Relaxed surfaces of SrCu2GeSe4 (Ama2)

Miller indices refer to the conventional cell with roughly a = 10.7 Å, b = 10.7 Å, c = 6.5 Å. A slab's termination, or an adsorbate's site, needn't be the most stable one. Unless it was free, the lattice is the bulk crystal's, which may come from another functional.

A (213) slab (24 Cu, 12 Ge, 48 Se and 12 Sr atoms), relaxed in r2SCAN+rVV10 with the first 37 atoms held:
96
Lattice="12.4185 0 0 -6.0677 15.2287 0 0 0 26.96" pbc="T T F"
Sr 6.083 7.372 11.33
Sr -3.161 14.986 11.33
Se 3.598 5.452 11.668
Cu -1.447 6.274 11.665
Se 0.546 7.679 11.688
Cu 2.975 3.1 11.83
Se 6.289 14.057 11.876
Se -3.135 11.76 12.056
Ge 6.932 11.835 12.443
Se 10.74 2.04 12.663
Se 7.521 4.709 12.661
Cu 4.133 14.847 12.696
Cu 5.196 3.985 12.781
Ge 2.399 6.999 13.026
Se 3.758 8.959 13.065
Se 0.536 11.624 13.075
Sr 7.532 1.6 13.313
Sr -1.711 9.214 13.313
Cu 0.003 0.503 13.647
Se 1.996 1.908 13.67
Se -1.02 14.909 13.651
Cu -1.642 12.557 13.812
Se 7.739 8.286 13.859
Se -1.685 5.989 14.038
Ge 8.382 6.063 14.426
Se 6.122 11.497 14.645
Se 2.904 14.166 14.644
Cu 5.583 9.075 14.678
Cu 0.578 13.442 14.764
Ge 3.849 1.228 15.008
Se 5.208 3.188 15.047
Se 1.986 5.852 15.058
Sr -0.261 3.443 15.295
Sr 2.915 11.057 15.295
Se 0.43 9.138 15.633
Cu 7.803 9.96 15.63
Se -2.622 11.365 15.653
Se 3.849 4.268 7.451
Se 6.676 1.765 7.71
Se -3.133 10.507 7.898
Se -0.015 8.186 8.037
Cu 2.486 2.803 8.423
Se 10.588 1.09 8.648
Se -4.599 13.603 8.695
Ge 5.676 3.629 8.816
Ge -2.119 8.655 8.794
Se 7.036 5.513 9.037
Se 3.66 7.992 9.095
Cu 7.43 11.343 9.072
Cu 8.297 0.96 9.18
Sr 1.567 5.699 9.336
Cu 5.82 0.456 9.442
Sr 4.722 13.28 9.438
Se 2.198 11.241 9.625
Cu -2.811 12.244 9.646
Se -0.811 13.458 9.607
Cu 1.532 8.884 9.74
Se -1.47 4.682 9.839
Se 1.365 2.192 10.253
Ge 11.387 2.426 10.381
Cu 8.776 5.305 10.646
Cu 3.695 9.704 10.734
Se 6.011 10.465 10.692
Se -3.087 7.889 10.772
Se 5.141 2.345 10.897
Ge 0.977 12.73 11
Se 2.333 14.729 11.089
Cu -0.157 6.779 15.838
Se 9.01 2.414 15.9
Se 12.221 0.147 16.031
Ge 9.873 0.235 16.501
Se 7.533 5.803 16.638
Se 4.33 8.398 16.57
Cu 2.032 7.712 16.791
Cu 6.977 3.442 16.887
Se 0.548 12.724 17.037
Se 3.463 0.007 17.065
Cu 9.416 4.378 17.133
Ge -0.748 10.716 17.094
Sr -4.942 12.766 17.188
Cu 1.431 1.282 17.27
Sr 4.287 5.373 17.345
Se 1.838 3.519 17.621
Sr 6.497 0.477 17.745
Se -1.041 5.496 17.691
Sr -2.769 7.923 17.739
Se 4.631 11.904 17.77
Se 7.43 9.828 18.027
Cu 2.629 13.007 18.04
Cu 3.747 2.21 18.128
Ge 5.037 9.616 18.628
Se 3.241 15.179 18.745
Se 5.758 3.099 18.905
Se 2.182 6.934 19.017
Se -1.145 10 19.185
Ge 0.801 5.017 19.417
